Relaxed structures: P63/mmc Na3Sb(10-10) on Pnma YCrO3(110)

1 cell of Na3Sb(10-10) on 1 of YCrO3(110), with [1-210] along [001]; the film is strained by −1.0% and −1.4% in the plane and +0.6% along its normal. The learned potential PET-MAD placed the film on the substrate, for up to three pairs of terminations. DFT then relaxed up to 6 Å on each side of the interface, with the rest of the substrate held and the rest of the film rigid, and the same atoms of each slab alone.

The interface (18 Cr, 30 Na, 54 O, 10 Sb and 18 Y atoms), relaxed in r2SCAN+rVV10:
130
Lattice="5.2268 0 0 0 9.3357 0 0 0 57.6" pbc="T T F"
O 2.078 7.225 7.25
Y 0.064 6.874 7.718
O 4.452 8.883 7.654
O 4.149 4.808 7.785
Cr 2.823 8.339 8.457
Cr 0.113 3.844 8.723
O 1.427 2.614 8.923
Y 0.035 0.773 9.29
O 0.78 5.459 9.473
O 3.078 0.525 9.71
O 3.722 7.095 9.674
O 1.074 8.145 9.667
Y 2.896 5.063 9.753
O 4.172 3.048 10.034
Cr 2.528 2.13 10.648
Cr 0.091 6.798 10.756
O 0.974 1.17 11.356
Y 2.527 8.548 11.522
O 2.039 3.777 11.565
O 4.239 5.434 11.788
O 1.613 6.509 11.921
O 4.68 8.199 11.992
Y 5.113 3.379 12.131
O 3.603 1.457 12.285
Cr 0 0.481 12.935
Cr 2.613 5.148 12.935
O 1.606 8.839 13.577
Y 0.095 6.888 13.745
O 0.557 2.113 13.891
O 3.621 3.832 14.038
O 1.008 4.828 14.06
O 3.171 6.548 14.207
Y 2.709 1.773 14.353
O 4.219 9.158 14.521
Cr 0 3.512 15.163
Cr 2.613 8.18 15.163
O 1.008 7.203 15.804
Y 2.518 5.252 15.972
O 2.056 0.477 16.118
O 4.219 2.196 16.265
O 1.606 3.192 16.287
O 4.67 4.912 16.434
Y 5.132 0.137 16.58
O 3.621 7.522 16.748
Cr 2.613 1.876 17.39
Cr 0 6.544 17.39
O 1.606 5.567 18.032
Y 0.095 3.616 18.199
O 0.557 8.176 18.345
O 3.621 0.56 18.492
O 1.008 1.556 18.515
O 3.171 3.276 18.661
Y 2.709 7.837 18.807
O 4.219 5.886 18.975
Cr 0 0.24 19.617
Cr 2.613 4.908 19.617
O 1.008 3.931 20.259
Y 2.518 1.98 20.426
O 2.056 6.54 20.572
O 4.219 8.26 20.719
O 1.606 9.256 20.742
O 4.67 1.64 20.889
Y 5.132 6.201 21.035
O 3.621 4.25 21.202
Cr 0.004 3.272 21.831
Cr 2.611 7.936 21.853
O 1.602 2.292 22.482
Y 0.09 0.363 22.667
O 0.557 4.907 22.793
O 3.629 6.61 22.93
O 0.997 7.643 23.009
O 3.161 9.315 23.114
Y 2.713 4.547 23.241
O 4.243 2.586 23.398
Cr 2.655 1.618 24.055
Cr 5.201 6.288 24.068
O 1.006 0.698 24.818
Y 2.461 8.071 24.938
O 2.114 3.211 25.014
O 4.231 4.909 25.104
O 1.637 5.953 25.123
O 4.585 7.622 25.424
Y 5.185 2.908 25.463
O 3.668 0.977 25.565
Cr 2.577 4.72 26.236
Cr 5.133 9.272 26.293
O 1.413 8.232 26.937
O 0.981 4.158 27.127
Y 0.238 6.21 27.116
Na 2.18 1.395 27.221
O 3.371 5.785 27.548
Na 2.845 7.693 28.638
Sb 4.596 1.17 28.756
Na 3.673 4.398 29.253
Na 1.192 2.888 30.417
Sb 0.998 5.914 30.561
Na 0.942 8.901 30.758
Na 3.755 1.316 31.945
Na 3.645 6.086 32.039
Sb 1.111 1.223 33.593
Na 1.109 4.339 33.574
Na 1.112 7.444 33.575
Na 3.726 2.777 35.115
Sb 3.724 5.891 35.096
Na 3.722 9.005 35.115
Na 1.11 5.891 36.648
Na 1.111 1.223 36.657
Sb 3.724 1.223 38.209
Na 3.722 4.339 38.189
Na 3.726 7.444 38.191
Na 1.112 2.777 39.731
Sb 1.11 5.891 39.711
Na 1.109 9.005 39.73
Na 3.724 1.223 41.272
Na 3.724 5.891 41.263
Sb 1.111 1.223 42.824
Na 1.109 4.339 42.805
Na 1.112 7.444 42.806
Na 3.726 2.777 44.346
Sb 3.724 5.891 44.327
Na 3.722 9.005 44.346
Na 1.111 5.883 45.844
Na 1.112 1.218 45.911
Na 3.72 4.335 47.37
Na 3.717 7.443 47.373
Sb 3.723 1.224 47.594
Na 1.115 2.831 48.855
Sb 1.111 5.892 48.887
Na 1.106 8.952 48.852
Na 3.725 5.9 50.402

The strained slab of P63/mmc Na3Sb(10-10) alone (30 Na and 10 Sb atoms), relaxed in r2SCAN+rVV10:
40
Lattice="5.2268 0 0 0 9.3357 0 0 0 36" pbc="T T F"
Na 1.117 1.21 6.559
Sb 3.731 1.197 8.073
Na 3.728 4.251 8.1
Na 3.729 7.481 8.094
Sb 1.118 5.866 9.365
Na 1.116 2.748 9.588
Na 1.115 8.976 9.585
Na 3.735 5.861 11.035
Na 3.732 1.192 11.119
Sb 1.116 1.201 12.632
Na 1.114 4.316 12.612
Na 1.118 7.421 12.614
Sb 3.729 5.869 14.134
Na 3.731 2.754 14.154
Na 3.728 8.983 14.154
Na 1.117 1.201 15.695
Na 1.116 5.869 15.687
Sb 3.73 1.201 17.248
Na 3.728 4.316 17.228
Na 3.732 7.421 17.229
Sb 1.116 5.869 18.75
Na 1.118 2.754 18.769
Na 1.115 8.983 18.769
Na 3.73 1.201 20.311
Na 3.73 5.869 20.302
Na 1.114 4.316 21.843
Na 1.118 7.421 21.845
Sb 1.116 1.201 21.863
Na 3.731 2.754 23.385
Sb 3.729 5.869 23.365
Na 3.728 8.983 23.384
Na 1.118 1.195 24.95
Na 1.117 5.86 24.883
Na 3.726 4.312 26.409
Na 3.723 7.42 26.411
Sb 3.729 1.201 26.633
Na 1.121 2.808 27.894
Sb 1.117 5.869 27.926
Na 1.111 8.929 27.891
Na 3.73 5.877 29.441

The interface (18 Cr, 30 Na, 54 O, 10 Sb and 18 Y atoms), relaxed in r2SCAN+rVV10:
130
Lattice="5.2268 0 0 0 9.3357 0 0 0 57.6" pbc="T T F"
O 2.012 0.213 7.112
Y 2.701 2.311 7.079
O 4.929 2.244 7.195
O 3.347 4.389 7.553
Cr 5.004 3.826 8.267
Cr 2.569 8.397 8.367
O 1.651 2.712 8.915
Y 0.214 0.904 9.005
O 0.524 5.33 9.053
O 3.489 7.09 9.273
O 0.995 8.165 9.387
O 3.304 0.484 9.476
Y 2.624 5.008 9.557
O 4.256 3.02 9.852
Cr 5.185 6.779 10.26
Cr 2.661 2.093 10.507
O 1.068 1.116 11.081
Y 2.512 8.466 11.275
O 2.072 3.731 11.402
O 4.188 5.478 11.472
O 1.552 6.435 11.521
O 4.674 8.172 11.675
Y 5.143 3.454 11.856
O 3.653 1.46 12.047
Cr 0 0.481 12.641
Cr 2.613 5.148 12.641
O 1.606 8.839 13.282
Y 0.095 6.888 13.45
O 0.557 2.113 13.596
O 3.621 3.832 13.743
O 1.008 4.828 13.765
O 3.171 6.548 13.912
Y 2.709 1.773 14.058
O 4.219 9.158 14.226
Cr 0 3.512 14.868
Cr 2.613 8.18 14.868
O 1.008 7.203 15.509
Y 2.518 5.252 15.677
O 2.056 0.477 15.823
O 4.219 2.196 15.97
O 1.606 3.192 15.992
O 4.67 4.912 16.139
Y 5.132 0.137 16.285
O 3.621 7.522 16.453
Cr 2.613 1.876 17.095
Cr 0 6.544 17.095
O 1.606 5.567 17.737
Y 0.095 3.616 17.904
O 0.557 8.176 18.05
O 3.621 0.56 18.197
O 1.008 1.556 18.22
O 3.171 3.276 18.366
Y 2.709 7.837 18.512
O 4.219 5.886 18.68
Cr 0 0.24 19.322
Cr 2.613 4.908 19.322
O 1.008 3.931 19.964
Y 2.518 1.98 20.131
O 2.056 6.54 20.277
O 4.219 8.26 20.424
O 1.606 9.256 20.447
O 4.67 1.64 20.594
Y 5.132 6.201 20.74
O 3.621 4.25 20.907
Cr 2.615 7.936 21.546
Cr 5.219 3.279 21.553
O 1.586 2.303 22.19
Y 0.081 0.32 22.333
O 0.546 4.906 22.499
O 3.665 6.646 22.646
O 1.026 7.621 22.684
O 3.143 0.036 22.782
Y 2.694 4.609 22.935
O 4.182 2.611 23.117
Cr 2.601 1.645 23.737
Cr 0.053 6.299 23.854
O 0.978 0.738 24.388
Y 2.589 8.032 24.553
O 1.977 3.275 24.784
O 4.218 4.893 24.786
O 1.757 5.963 24.809
O 4.714 7.716 25.039
Y 5.028 2.82 25.209
O 3.661 0.939 25.288
Cr 2.735 4.64 25.864
Cr 0.14 9.267 25.884
O 1.813 8.65 26.565
O 3.5 3.335 26.939
O 0.412 1.536 27.066
Y 2.559 1.357 27.199
Na 2.417 6.997 27.815
Na 5.006 3.178 28.656
Sb 5.098 6.199 29.151
Na 0.149 9.288 29.177
Na 2.533 4.55 30.192
Sb 2.712 1.417 30.41
Na 2.689 7.664 30.851
Na 0.077 1.641 32.035
Na 0.029 6 32.16
Na 2.655 0.016 33.687
Na 2.659 3.12 33.688
Sb 2.657 6.236 33.706
Sb 0.043 1.568 35.209
Na 0.042 4.682 35.228
Na 0.045 7.79 35.228
Na 2.657 1.568 36.761
Na 2.657 6.236 36.769
Na 0.042 0.016 38.302
Na 0.045 3.12 38.303
Sb 0.043 6.236 38.322
Sb 2.656 1.568 39.824
Na 2.655 4.682 39.843
Na 2.659 7.79 39.843
Na 0.043 1.568 41.376
Na 0.044 6.236 41.385
Na 2.655 0.016 42.917
Na 2.659 3.12 42.919
Sb 2.657 6.236 42.937
Sb 0.043 1.568 44.439
Na 0.042 4.682 44.459
Na 0.045 7.79 44.459
Na 2.657 1.559 45.957
Na 2.658 6.231 46.024
Na 0.04 0.011 47.483
Na 0.036 3.12 47.485
Sb 0.043 6.236 47.707
Sb 2.657 1.569 49
Na 2.652 4.629 48.965
Na 2.661 7.843 48.968
Na 0.044 1.577 50.515
